Relaxed point defects in MgZnHf2N4 (R3m)

Each is one defect in a periodic cell, named by the atoms that it adds and removes. Nearby atoms may have rearranged, and its site needn't be the most stable one. Unless it was free, the lattice is the bulk crystal's, which may come from another functional.

One interstitial N atom (Hf18Mg9N37Zn9, charge -3), loosely relaxed in r2SCAN:
73
Lattice="-9.6515 0 0 -4.8258 8.3584 0 -1.6086 -0.9287 -10.4387" pbc="T T T"
N -11.242 -0.922 -10.408
N -8.057 -0.928 -10.425
N -4.819 -0.92 -10.354
N -9.652 1.832 -10.423
N -6.417 1.86 -10.379
N -3.216 1.857 -10.415
N -11.267 4.634 -10.373
N -8.03 4.639 -10.352
N -4.821 4.639 -10.415
Hf -9.656 -0.008 -9.067
Hf -6.437 -0.001 -9.133
Hf -3.22 0 -9.125
Hf -11.279 2.771 -9.145
Hf -8.038 2.772 -9.132
Hf -4.828 2.781 -9.061
Hf -12.886 5.558 -9.147
Hf -6.426 5.558 -9.131
Hf -9.652 5.566 -8.717
N -11.261 0.93 -8.053
N -8.041 0.925 -8.055
N -9.657 3.565 -8.147
N -12.865 3.711 -8.054
N -14.473 6.495 -8.051
N -11.391 6.564 -8.142
N -7.914 6.569 -8.124
N -4.824 0.928 -8.045
N -6.43 3.711 -8.043
N -9.658 5.559 -6.299
Zn -9.668 3.576 -6.249
Zn -7.92 6.535 -6.222
Zn -11.384 6.552 -6.241
Zn -11.297 0.935 -6.146
Zn -8.015 0.94 -6.146
Zn -4.819 0.945 -6.139
Zn -12.896 3.708 -6.149
Zn -6.407 3.709 -6.136
Zn -14.483 6.457 -6.144
N -9.651 1.875 -5.051
N -6.431 1.865 -4.999
N -3.228 1.867 -5.009
N -4.829 4.645 -5.01
N -12.866 7.438 -5.048
N -6.441 7.44 -5.037
N -11.51 4.513 -4.873
N -7.793 4.525 -4.859
N -9.646 7.706 -4.858
Hf -9.656 5.571 -4.251
Hf -9.652 -0.003 -3.742
Hf -6.403 -0.011 -3.703
Hf -3.237 -0.018 -3.691
Hf -11.262 2.809 -3.72
Hf -8.037 2.822 -3.708
Hf -4.823 2.782 -3.743
Hf -12.848 5.566 -3.704
Hf -6.452 5.559 -3.678
N -9.66 3.726 -2.695
N -11.26 6.498 -2.681
N -8.075 0.918 -2.624
N -1.583 0.923 -2.618
N -4.822 0.982 -2.567
N -6.395 3.706 -2.56
N -3.252 3.702 -2.569
N -8.035 6.512 -2.638
N -4.824 6.537 -2.61
Mg -9.637 1.83 -1.174
Mg -6.428 1.86 -1.159
Mg -3.227 1.88 -1.157
Mg -4.811 4.614 -1.153
Mg -11.218 4.663 -1.215
Mg -12.881 7.456 -1.172
Mg -8.069 4.71 -1.143
Mg -9.604 7.364 -1.146
Mg -6.462 7.413 -1.103

One interstitial N atom (Hf18Mg9N37Zn9, charge +2, atomic moments summing to 0.8 μB), loosely relaxed in r2SCAN:
73
Lattice="-9.6515 0 0 -4.8258 8.3584 0 -1.6086 -0.9287 -10.4387" pbc="T T T"
N -8.037 -0.903 -10.361
N -9.676 1.856 -10.351
N -6.415 1.867 -10.355
N -8.053 5.181 -10.393
N -11.249 -0.884 -10.333
N -4.83 -0.883 -10.341
N -12.866 1.907 -10.346
N -11.227 4.688 -10.34
N -4.848 4.693 -10.343
Hf -6.44 0.043 -9.081
Hf -9.666 0.054 -9.094
Hf -12.874 5.603 -9.098
Hf -3.227 0.055 -9.007
Hf -11.284 2.816 -9.033
Hf -4.827 2.823 -9.03
Hf -8.059 2.713 -8.9
Hf -9.757 5.67 -8.899
Hf -6.34 5.689 -8.912
N -8.044 0.913 -7.994
N -11.248 0.971 -8.016
N -4.844 0.973 -8.019
N -12.873 3.769 -8.026
N -9.633 3.767 -8.029
N -6.47 3.771 -8.04
N -8.046 6.548 -7.997
N -14.444 6.558 -7.984
N -11.303 6.567 -7.983
Zn -11.267 0.93 -6.129
Zn -8.034 0.923 -6.102
Zn -4.843 0.926 -6.13
Zn -12.876 3.719 -6.136
Zn -9.654 3.727 -6.123
Zn -6.436 3.76 -6.13
Zn -14.482 6.509 -6.091
Zn -11.28 6.532 -6.093
Zn -8.029 6.506 -6.104
N -9.66 1.877 -5.025
N -6.438 1.872 -5.032
N -3.214 1.876 -5.02
N -11.264 4.666 -5.021
N -8.048 4.668 -5.013
N -4.83 4.666 -5.021
N -12.872 7.451 -5.011
N -9.657 7.454 -5.01
N -6.437 7.452 -5.006
Hf -9.646 0.001 -3.76
Hf -3.233 0 -3.764
Hf -11.265 2.791 -3.759
Hf -8.038 2.779 -3.778
Hf -4.84 2.775 -3.785
Hf -12.869 5.581 -3.765
Hf -9.657 5.583 -3.764
Hf -6.435 -0.001 -3.705
Hf -6.438 5.572 -3.695
N -6.441 3.688 -2.689
N -8.051 0.948 -2.639
N -4.826 0.951 -2.642
N -1.61 0.963 -2.63
N -9.666 3.732 -2.636
N -3.21 3.732 -2.639
N -11.266 6.513 -2.634
N -8.054 6.521 -2.63
N -4.822 6.521 -2.625
Mg -8.288 4.524 -1.219
Mg -4.581 4.54 -1.233
Mg -6.419 7.737 -1.209
Mg -9.666 1.891 -1.136
Mg -6.431 1.887 -1.144
Mg -3.199 1.895 -1.141
Mg -11.258 4.674 -1.139
Mg -9.62 7.449 -1.129
Mg -12.888 7.451 -1.133
N -6.42 4.937 -0.292

One interstitial N atom (Hf18Mg9N37Zn9, charge -2, atomic moments summing to 0.8 μB), loosely relaxed in r2SCAN:
73
Lattice="-9.6515 0 0 -4.8258 8.3584 0 -1.6086 -0.9287 -10.4387" pbc="T T T"
N -9.659 1.825 -10.434
N -3.218 1.841 -10.411
N -6.42 1.854 -10.382
N -11.272 4.63 -10.372
N -8.035 4.641 -10.353
N -4.833 4.637 -10.403
N -12.885 7.421 -10.422
N -6.432 7.423 -10.389
N -9.646 7.424 -10.348
Hf -9.661 -0.012 -9.063
Hf -6.447 -0.01 -9.125
Hf -3.232 -0.007 -9.102
Hf -11.288 2.758 -9.14
Hf -8.051 2.762 -9.132
Hf -4.829 2.773 -9.057
Hf -12.895 5.551 -9.131
Hf -6.44 5.553 -9.106
Hf -9.674 5.543 -8.769
N -9.666 3.56 -8.164
N -11.267 0.921 -8.053
N -8.044 0.921 -8.057
N -12.869 3.706 -8.059
N -11.384 6.548 -8.125
N -7.964 6.538 -8.065
N -4.832 0.92 -8.041
N -6.437 3.701 -8.047
N -14.483 6.491 -8.049
Zn -9.647 3.504 -6.27
N -9.722 5.471 -6.281
Zn -11.304 0.929 -6.152
Zn -7.999 0.938 -6.154
Zn -12.895 3.716 -6.161
Zn -7.939 6.523 -6.174
Zn -11.408 6.565 -6.228
Zn -4.81 0.95 -6.139
Zn -6.401 3.723 -6.144
Zn -14.488 6.465 -6.145
N -9.64 1.882 -5.051
N -6.423 1.88 -5.006
N -3.217 1.882 -5.013
N -4.82 4.66 -5.013
N -12.858 7.452 -5.038
N -6.428 7.456 -5.027
N -11.474 4.562 -4.924
N -7.809 4.596 -4.895
N -9.616 7.657 -4.886
Hf -9.658 5.559 -4.152
Hf -9.64 0.019 -3.758
Hf -4.809 2.8 -3.757
Hf -6.384 0.004 -3.71
Hf -3.223 -0.005 -3.694
Hf -11.257 2.814 -3.737
Hf -8.015 2.832 -3.721
Hf -12.85 5.574 -3.711
Hf -6.437 5.582 -3.678
N -9.652 3.752 -2.714
N -11.244 6.505 -2.688
N -8.052 0.941 -2.643
N -4.811 0.986 -2.583
N -1.577 0.953 -2.631
N -6.395 3.723 -2.581
N -3.232 3.719 -2.592
N -8.03 6.522 -2.635
N -4.804 6.55 -2.622
Mg -9.64 1.826 -1.168
Mg -6.43 1.856 -1.156
Mg -11.231 4.661 -1.202
Mg -12.884 7.448 -1.16
Mg -3.225 1.876 -1.145
Mg -4.811 4.617 -1.144
Mg -8.069 4.707 -1.14
Mg -9.608 7.363 -1.139
Mg -6.458 7.412 -1.094

One interstitial Mg atom (Hf18Mg10N36Zn9, charge +2), loosely relaxed in r2SCAN:
73
Lattice="-9.6515 0 0 -4.8258 8.3584 0 -1.6086 -0.9287 -10.4387" pbc="T T T"
N -6.427 7.421 -10.359
N -9.65 1.843 -10.334
N -6.438 1.844 -10.314
N -3.217 1.844 -10.33
N -11.258 4.631 -10.296
N -8.044 4.63 -10.334
N -4.828 4.634 -10.327
N -12.87 7.418 -10.331
N -9.654 7.416 -10.332
Hf -9.607 0.021 -9.166
Hf -3.266 0.004 -9.148
Hf -6.454 5.518 -9.148
Hf -6.439 -0.003 -8.997
Hf -11.263 2.786 -9.025
Hf -8.041 2.771 -8.996
Hf -4.836 2.77 -8.999
Hf -12.863 5.56 -9.028
Hf -9.657 5.559 -9.026
N -11.254 0.883 -7.97
N -8.06 0.909 -8.009
N -4.812 0.908 -8.004
N -12.864 3.711 -7.982
N -9.657 3.716 -7.977
N -6.436 3.721 -8.006
N -14.505 6.513 -7.971
N -11.252 6.483 -7.975
N -7.989 6.525 -7.989
Zn -6.381 7.444 -7.036
Zn -8.087 0.907 -6.12
Zn -4.894 0.915 -6.114
Zn -11.333 1.398 -6.135
Zn -12.889 3.701 -6.086
Zn -9.698 3.71 -6.076
Zn -6.495 3.684 -6.116
Zn -14.072 6.2 -6.145
Mg -8.38 6.329 -6.075
Zn -11.291 6.468 -6.074
N -6.481 1.847 -4.986
N -9.702 1.864 -4.985
N -3.27 1.871 -4.973
N -8.113 4.614 -4.955
N -4.855 4.613 -4.973
N -12.898 7.408 -4.988
N -9.727 7.408 -4.951
N -6.563 7.378 -5.018
N -11.307 4.632 -4.93
Hf -9.714 -0.045 -3.77
Hf -6.481 -0.028 -3.705
Hf -3.262 -0.041 -3.721
Hf -8.086 2.749 -3.711
Hf -4.875 2.75 -3.725
Hf -6.489 5.537 -3.73
Hf -11.307 2.757 -3.638
Hf -12.909 5.526 -3.635
Hf -9.714 5.524 -3.613
N -8.113 0.897 -2.633
N -4.874 0.919 -2.612
N -1.654 0.896 -2.624
N -9.697 3.685 -2.56
N -6.476 3.693 -2.613
N -3.268 3.69 -2.57
N -11.311 6.488 -2.566
N -8.081 6.49 -2.59
N -4.887 6.492 -2.63
Mg -6.459 7.407 -1.15
Mg -9.656 1.841 -1.133
Mg -6.403 1.867 -1.116
Mg -3.27 1.853 -1.102
Mg -8.037 4.622 -1.082
Mg -4.85 4.584 -1.104
Mg -12.877 7.422 -1.135
Mg -9.661 7.432 -1.08
Mg -11.284 4.622 -1.049

One interstitial Hf atom (Hf19Mg9N36Zn9, charge +4), loosely relaxed in r2SCAN:
73
Lattice="-9.6515 0 0 -4.8258 8.3584 0 -1.6086 -0.9287 -10.4387" pbc="T T T"
N -4.871 -0.885 -10.371
N -11.311 4.652 -10.355
N -8.069 4.663 -10.411
N -8.076 -0.901 -10.285
N -1.637 -0.895 -10.337
N -9.691 1.887 -10.322
N -6.481 1.867 -10.332
N -3.231 1.881 -10.306
N -4.845 4.68 -10.319
Hf -9.737 5.606 -9.389
Hf -8.022 2.833 -9.19
Hf -6.456 5.549 -9.193
Hf -9.687 0.039 -9.139
Hf -3.295 0.053 -9.141
Hf -11.336 2.821 -9.089
Hf -6.473 0.04 -9.02
Hf -4.863 2.821 -8.98
Hf -12.919 5.613 -9.008
N -4.854 0.937 -8.023
N -8.128 1.037 -7.956
N -12.886 3.753 -8.004
N -6.492 3.762 -8.044
N -14.586 6.546 -7.961
N -11.169 6.467 -7.967
N -8.115 6.472 -7.97
N -11.287 0.922 -7.938
N -9.642 3.892 -7.936
Zn -6.657 7.246 -6.921
Zn -9.411 2.374 -6.802
Hf -9.156 5.434 -6.565
Zn -7.712 0.689 -6.139
Zn -4.8 0.794 -6.129
Zn -12.767 3.724 -6.107
Zn -6.387 3.655 -6.149
Zn -14.203 6.244 -6.116
Zn -11.522 6.535 -6.083
Zn -11.446 1.149 -6.027
N -9.72 1.85 -4.967
N -6.446 1.838 -5.015
N -3.29 1.887 -4.985
N -8.049 4.638 -5.013
N -4.839 4.627 -4.989
N -11.278 4.716 -4.961
N -9.721 7.322 -5.047
N -12.917 7.429 -4.984
N -6.454 7.482 -4.981
Hf -9.697 -0.009 -3.751
Hf -3.248 -0.043 -3.765
Hf -8.088 2.779 -3.798
Hf -4.863 2.775 -3.752
Hf -6.488 5.569 -3.789
Hf -6.46 0.008 -3.687
Hf -11.279 2.81 -3.712
Hf -12.912 5.555 -3.654
Hf -9.727 5.582 -3.616
N -6.484 3.72 -2.651
N -8.069 0.937 -2.626
N -4.872 0.922 -2.621
N -1.651 0.935 -2.632
N -9.678 3.705 -2.602
N -3.263 3.722 -2.586
N -11.305 6.527 -2.553
N -8.07 6.512 -2.628
N -4.87 6.511 -2.618
Mg -9.677 1.877 -1.177
Mg -6.466 1.876 -1.174
Mg -3.274 1.895 -1.164
Mg -8.064 4.584 -1.229
Mg -4.844 4.637 -1.194
Mg -12.89 7.456 -1.154
Mg -9.754 7.514 -1.175
Mg -6.424 7.472 -1.241
Mg -11.33 4.658 -1.092

N in place of one Mg atom (Hf18Mg8N37Zn9, charge +1), loosely relaxed in r2SCAN:
72
Lattice="-9.6515 0 0 -4.8258 8.3584 0 -1.6086 -0.9287 -10.4387" pbc="T T T"
N -7.949 -0.918 -10.361
N -3.201 1.825 -10.386
N -9.59 1.924 -10.36
N -6.429 1.858 -10.365
N -4.843 4.668 -10.388
N -11.104 -0.845 -10.268
N -11.262 4.636 -10.349
Hf -9.657 -0.001 -9.054
Hf -3.109 0.03 -9.058
Hf -11.262 2.803 -9.096
Hf -4.836 2.782 -9.089
Hf -12.849 5.56 -9.095
Hf -6.352 5.642 -9.051
Hf -6.494 0.028 -9.014
Hf -8.047 2.715 -9.012
Hf -9.677 5.551 -8.805
N -4.798 0.895 -8.103
N -12.869 3.714 -8.074
N -6.449 3.752 -8.097
N -11.237 0.939 -8.016
N -7.977 0.96 -7.996
N -9.639 3.662 -8.011
N -14.452 6.514 -8.019
N -11.293 6.537 -8.012
N -8.014 6.515 -8.02
Zn -4.802 0.906 -6.181
Zn -12.886 3.711 -6.18
Zn -6.453 3.759 -6.176
Zn -11.265 0.924 -6.113
Zn -8.059 0.928 -6.08
Zn -9.646 3.692 -6.115
Zn -14.483 6.505 -6.115
Zn -11.286 6.534 -6.115
Zn -8.019 6.522 -6.112
N -3.234 1.873 -5.054
N -11.272 4.656 -5.09
N -9.641 1.864 -5.028
N -6.434 1.876 -5.021
N -8.039 4.642 -5.047
N -4.838 4.645 -5.049
N -6.435 7.443 -4.994
N -12.87 7.456 -5.027
N -9.663 7.463 -5.045
Hf -6.438 -0.014 -3.75
Hf -11.266 2.779 -3.802
Hf -4.83 2.776 -3.796
Hf -12.875 5.564 -3.798
Hf -9.664 5.556 -3.818
Hf -9.698 -0.034 -3.652
Hf -3.209 -0.028 -3.69
Hf -8.046 2.778 -3.75
Hf -6.447 5.58 -3.692
N -1.625 1.015 -2.702
N -9.661 3.727 -2.664
N -3.218 3.723 -2.663
N -11.262 6.503 -2.66
N -8.141 6.455 -2.73
N -4.768 6.453 -2.698
N -8.051 0.936 -2.621
N -4.816 0.938 -2.628
N -6.434 3.735 -2.623
Mg -9.65 1.827 -1.156
Mg -3.152 1.894 -1.235
Mg -11.274 4.634 -1.188
Mg -8.142 4.651 -1.198
Mg -4.763 4.685 -1.23
Mg -9.689 7.335 -1.193
Mg -12.888 7.443 -1.155
Mg -6.401 1.872 -1.15
N -6.835 7.193 -0.618
N -6.62 5.966 -0.037
N -7.799 7.984 -0.039

N in place of one Mg atom (Hf18Mg8N37Zn9, charge +3), loosely relaxed in r2SCAN:
72
Lattice="-9.6515 0 0 -4.8258 8.3584 0 -1.6086 -0.9287 -10.4387" pbc="T T T"
N -6.447 1.853 -10.352
N -8.039 -0.9 -10.347
N -9.624 1.845 -10.346
N -3.211 1.838 -10.35
N -11.233 4.656 -10.348
N -4.843 4.658 -10.349
Hf -11.275 2.782 -9.106
Hf -4.815 2.788 -9.111
Hf -12.876 5.558 -9.103
Hf -9.576 0.042 -9.025
Hf -6.51 0.038 -9.026
Hf -8.045 2.691 -9.014
Hf -3.217 0.061 -8.903
Hf -9.709 5.533 -8.908
Hf -6.379 5.536 -8.898
N -12.864 3.718 -8.081
N -9.619 3.689 -8.061
N -11.259 6.545 -8.062
N -11.227 0.907 -8.045
N -8.038 0.923 -8
N -4.859 0.913 -8.05
N -6.462 3.687 -8.049
N -14.476 6.541 -8.045
N -8.041 6.501 -7.993
Zn -12.888 3.709 -6.185
Zn -11.259 0.903 -6.116
Zn -8.055 0.925 -6.06
Zn -4.822 0.921 -6.12
Zn -9.629 3.708 -6.144
Zn -6.445 3.734 -6.12
Zn -14.499 6.522 -6.116
Zn -11.256 6.536 -6.143
Zn -8.031 6.512 -6.088
N -9.639 1.869 -5.053
N -3.234 1.873 -5.057
N -4.837 4.642 -5.056
N -11.258 4.659 -5.111
N -6.435 1.869 -5.005
N -8.035 4.637 -5.035
N -12.863 7.448 -5.049
N -6.433 7.443 -4.995
N -9.66 7.459 -5.031
Hf -11.268 2.784 -3.845
Hf -4.825 2.778 -3.772
Hf -12.873 5.556 -3.839
Hf -9.66 5.558 -3.826
Hf -9.685 -0.021 -3.669
Hf -6.433 -0.015 -3.749
Hf -3.197 -0.024 -3.684
Hf -8.052 2.784 -3.75
Hf -6.437 5.587 -3.687
N -1.613 1.029 -2.704
N -9.666 3.724 -2.653
N -3.209 3.722 -2.668
N -11.265 6.495 -2.651
N -8.124 6.462 -2.699
N -4.747 6.457 -2.704
N -8.066 0.923 -2.598
N -4.81 0.929 -2.603
N -6.439 3.739 -2.602
Mg -9.742 1.917 -1.247
Mg -6.428 1.864 -1.176
Mg -3.129 1.922 -1.249
Mg -11.257 4.648 -1.219
Mg -8.135 4.694 -1.241
Mg -4.726 4.687 -1.249
Mg -12.866 7.321 -1.243
Mg -9.65 7.322 -1.238
N -6.427 7.437 -0.234
N -6.432 6.073 -0.084
N -7.614 8.115 -0.095
N -5.242 8.118 -0.101

N in place of one Mg atom (Hf18Mg8N37Zn9, charge -1, atomic moments summing to 1.4 μB), loosely relaxed in r2SCAN:
72
Lattice="-9.6515 0 0 -4.8258 8.3584 0 -1.6086 -0.9287 -10.4387" pbc="T T T"
N -5.092 -0.87 -10.42
N -9.629 1.84 -10.363
N -6.411 1.845 -10.362
N -3.192 1.813 -10.407
N -14.45 4.63 -10.397
N -11.222 4.627 -10.406
N -12.836 7.415 -10.359
N -11.06 -0.899 -10.271
N -8.006 4.492 -10.29
Hf -6.427 5.58 -9.163
Hf -3.105 0.005 -9.094
Hf -11.224 2.771 -9.106
Hf -8.002 2.78 -9.051
Hf -4.815 2.771 -9.058
Hf -9.591 5.495 -9.112
Hf -9.625 -0.022 -9.028
Hf -6.467 0.016 -8.984
Hf -12.858 5.568 -9.05
N -4.776 0.902 -8.059
N -12.837 3.694 -8.075
N -11.218 6.475 -8.06
N -8.037 6.503 -8.089
N -11.244 0.931 -8.023
N -8.006 0.917 -7.978
N -9.648 3.712 -8.05
N -6.388 3.707 -8.031
N -14.45 6.462 -8.014
Zn -4.788 0.91 -6.16
Zn -12.873 3.714 -6.183
Zn -9.646 3.709 -6.162
Zn -11.263 6.503 -6.173
Zn -8.038 6.51 -6.182
Zn -11.271 0.918 -6.127
Zn -8.057 0.929 -6.098
Zn -6.428 3.744 -6.144
Zn -14.481 6.493 -6.127
N -8.031 4.646 -5.051
N -11.265 4.658 -5.088
N -9.638 1.87 -5.043
N -6.427 1.868 -5.007
N -3.226 1.874 -5.046
N -4.821 4.641 -5.029
N -12.858 7.443 -5.022
N -9.651 7.449 -5.047
N -6.439 7.437 -5.007
Hf -6.435 -0.016 -3.777
Hf -11.252 2.783 -3.804
Hf -4.826 2.773 -3.777
Hf -9.645 5.544 -3.811
Hf -12.867 5.556 -3.775
Hf -9.684 -0.031 -3.676
Hf -3.197 -0.032 -3.678
Hf -8.049 2.773 -3.746
Hf -6.432 5.589 -3.69
N -1.605 1.014 -2.739
N -9.651 3.72 -2.682
N -3.212 3.714 -2.663
N -11.25 6.504 -2.666
N -8.112 6.458 -2.724
N -4.766 6.466 -2.703
N -8.043 0.928 -2.641
N -4.821 0.931 -2.64
N -6.436 3.724 -2.644
Mg -3.222 1.974 -1.201
Mg -11.243 4.626 -1.162
Mg -9.783 7.354 -1.197
Mg -9.63 1.78 -1.13
Mg -6.418 1.842 -1.105
Mg -7.989 4.648 -1.14
Mg -4.837 4.67 -1.136
Mg -12.878 7.434 -1.12
N -7.148 8.011 -0.43

N in place of one Mg atom (Hf18Mg8N37Zn9, charge -3), loosely relaxed in r2SCAN:
72
Lattice="-9.6515 0 0 -4.8258 8.3584 0 -1.6086 -0.9287 -10.4387" pbc="T T T"
N -3.207 1.829 -10.433
N -9.65 1.874 -10.356
N -6.424 1.863 -10.371
N -11.276 4.637 -10.413
N -4.845 4.664 -10.434
N -12.857 7.428 -10.361
N -5.032 -0.9 -10.321
N -10.967 -0.758 -10.277
N -8.119 4.446 -10.314
Hf -3.197 -0.061 -9.237
Hf -9.616 5.601 -9.225
Hf -6.485 5.632 -9.238
Hf -4.86 2.779 -9.078
Hf -9.635 0.016 -8.976
Hf -6.414 -0.007 -9.016
Hf -11.256 2.783 -9.044
Hf -8.053 2.818 -9.013
Hf -12.874 5.591 -9.044
N -4.797 0.946 -8.057
N -12.884 3.714 -8.068
N -6.412 3.736 -8.052
N -8.036 6.511 -8.066
N -8.032 0.934 -7.963
N -11.276 0.965 -8.003
N -9.681 3.741 -8.031
N -14.461 6.479 -8.004
N -11.255 6.471 -8.034
Zn -4.806 0.924 -6.174
Zn -12.903 3.705 -6.183
Zn -9.682 3.719 -6.158
Zn -6.446 3.758 -6.168
Zn -11.277 6.497 -6.161
Zn -8.045 6.505 -6.183
Zn -11.281 0.922 -6.129
Zn -8.091 0.922 -6.097
Zn -14.495 6.492 -6.13
N -11.281 4.655 -5.068
N -9.662 1.87 -5.007
N -6.455 1.871 -4.995
N -3.255 1.878 -5.037
N -8.06 4.643 -5.032
N -4.849 4.635 -5.032
N -12.883 7.449 -5.006
N -6.457 7.437 -4.989
N -9.679 7.454 -5.033
Hf -6.455 -0.019 -3.766
Hf -11.289 2.778 -3.781
Hf -8.067 2.776 -3.758
Hf -4.847 2.774 -3.751
Hf -12.89 5.556 -3.777
Hf -9.666 5.563 -3.774
Hf -3.222 -0.032 -3.688
Hf -6.458 5.585 -3.686
Hf -9.715 -0.038 -3.637
N -1.656 1.006 -2.736
N -9.666 3.722 -2.665
N -3.237 3.719 -2.679
N -4.793 6.444 -2.733
N -11.277 6.511 -2.664
N -8.12 6.473 -2.714
N -8.078 0.929 -2.616
N -4.848 0.934 -2.643
N -6.455 3.721 -2.641
Mg -3.234 1.792 -1.122
Mg -9.606 1.918 -1.131
Mg -6.435 1.858 -1.06
Mg -11.271 4.64 -1.133
Mg -8.036 4.639 -1.109
Mg -4.892 4.661 -1.118
Mg -12.8 7.443 -1.133
Mg -9.657 7.444 -1.112
N -5.679 7.868 -0.334

N in place of one Mg atom (Hf18Mg8N37Zn9, charge +2, atomic moments summing to 0.7 μB), loosely relaxed in r2SCAN:
72
Lattice="-9.6515 0 0 -4.8258 8.3584 0 -1.6086 -0.9287 -10.4387" pbc="T T T"
N -7.951 -0.91 -10.357
N -3.194 1.826 -10.381
N -9.584 1.919 -10.354
N -6.431 1.859 -10.361
N -11.225 4.659 -10.351
N -4.84 4.675 -10.383
N -11.126 -0.854 -10.263
Hf -9.643 0.005 -9.089
Hf -11.262 2.8 -9.104
Hf -4.839 2.777 -9.087
Hf -12.852 5.561 -9.102
Hf -6.504 0.041 -8.998
Hf -3.095 0.049 -9.015
Hf -8.041 2.697 -8.991
Hf -6.327 5.65 -9.01
Hf -9.716 5.532 -8.804
N -4.8 0.895 -8.092
N -12.861 3.718 -8.076
N -6.45 3.751 -8.089
N -11.223 0.946 -8.009
N -7.98 0.955 -7.972
N -9.635 3.67 -8.006
N -14.437 6.521 -8.009
N -11.284 6.537 -8.004
N -8.032 6.504 -8.047
Zn -4.794 0.901 -6.171
Zn -12.879 3.713 -6.179
Zn -6.455 3.768 -6.167
Zn -11.257 0.926 -6.104
Zn -8.055 0.926 -6.057
Zn -9.643 3.698 -6.105
Zn -14.478 6.508 -6.104
Zn -11.278 6.534 -6.104
Zn -8.022 6.523 -6.124
N -3.232 1.872 -5.051
N -11.269 4.653 -5.088
N -9.644 1.866 -5.029
N -6.434 1.874 -5.018
N -8.036 4.644 -5.045
N -4.837 4.644 -5.047
N -12.868 7.449 -5.026
N -6.438 7.441 -5
N -9.66 7.461 -5.042
Hf -11.265 2.781 -3.803
Hf -8.049 2.771 -3.751
Hf -4.83 2.775 -3.812
Hf -12.872 5.563 -3.802
Hf -9.655 5.561 -3.826
Hf -9.698 -0.033 -3.664
Hf -6.441 -0.012 -3.748
Hf -3.208 -0.026 -3.693
Hf -6.443 5.582 -3.694
N -1.621 1.008 -2.688
N -9.66 3.727 -2.657
N -11.263 6.503 -2.654
N -8.129 6.461 -2.715
N -4.768 6.459 -2.688
N -8.059 0.93 -2.623
N -4.813 0.937 -2.628
N -6.435 3.736 -2.623
N -3.217 3.722 -2.645
Mg -3.157 1.946 -1.259
Mg -4.719 4.653 -1.258
Mg -9.667 1.814 -1.17
Mg -6.392 1.88 -1.167
Mg -11.268 4.638 -1.204
Mg -8.173 4.599 -1.24
Mg -9.751 7.334 -1.237
Mg -12.907 7.436 -1.169
N -6.913 7.156 -0.516
N -6.606 5.981 -0.113
N -7.786 8.005 -0.11

N in place of one Mg atom (Hf18Mg8N37Zn9, charge -2, atomic moments summing to 0.7 μB), loosely relaxed in r2SCAN:
72
Lattice="-9.6515 0 0 -4.8258 8.3584 0 -1.6086 -0.9287 -10.4387" pbc="T T T"
N -3.22 1.834 -10.418
N -9.655 1.855 -10.355
N -6.429 1.86 -10.362
N -11.275 4.638 -10.402
N -4.857 4.663 -10.414
N -12.871 7.421 -10.356
N -5.028 -0.898 -10.306
N -11.005 -0.758 -10.341
N -8.08 4.474 -10.287
Hf -3.198 -0.061 -9.198
Hf -9.639 5.593 -9.197
Hf -4.837 2.749 -9.086
Hf -6.484 5.512 -9.132
Hf -12.882 5.582 -9.061
Hf -9.635 0.018 -8.985
Hf -6.417 -0.016 -9.027
Hf -11.264 2.78 -9.032
Hf -8.065 2.782 -9.03
N -12.89 3.714 -8.067
N -8.031 6.5 -8.075
N -8.053 0.924 -7.972
N -4.799 0.933 -8.049
N -11.275 0.956 -8.003
N -9.68 3.728 -8.037
N -6.418 3.718 -8.038
N -14.502 6.475 -8.033
N -11.269 6.467 -8.032
Zn -4.801 0.927 -6.159
Zn -12.905 3.713 -6.179
Zn -9.679 3.721 -6.16
Zn -11.278 6.499 -6.156
Zn -8.049 6.514 -6.179
Zn -11.28 0.927 -6.126
Zn -8.095 0.925 -6.099
Zn -6.442 3.742 -6.144
Zn -14.507 6.509 -6.14
N -11.276 4.657 -5.069
N -9.659 1.878 -5.013
N -6.451 1.874 -5.002
N -3.247 1.882 -5.033
N -8.055 4.649 -5.038
N -4.848 4.643 -5.041
N -6.457 7.441 -4.99
N -12.882 7.453 -5.019
N -9.667 7.456 -5.033
Hf -6.448 -0.014 -3.768
Hf -11.288 2.782 -3.788
Hf -8.063 2.782 -3.763
Hf -12.888 5.558 -3.786
Hf -9.663 5.562 -3.777
Hf -3.212 -0.025 -3.673
Hf -4.839 2.777 -3.746
Hf -6.45 5.584 -3.684
Hf -9.702 -0.025 -3.646
N -1.638 1.016 -2.718
N -9.665 3.728 -2.66
N -3.235 3.728 -2.677
N -11.275 6.514 -2.667
N -8.119 6.472 -2.709
N -4.784 6.457 -2.735
N -8.065 0.94 -2.624
N -4.849 0.939 -2.639
N -6.453 3.723 -2.638
Mg -9.622 1.99 -1.175
Mg -12.794 7.425 -1.151
Mg -6.432 1.847 -1.077
Mg -3.233 1.792 -1.128
Mg -11.273 4.648 -1.145
Mg -8.024 4.664 -1.117
Mg -4.877 4.665 -1.129
Mg -9.647 7.446 -1.113
N -5.686 7.906 -0.369
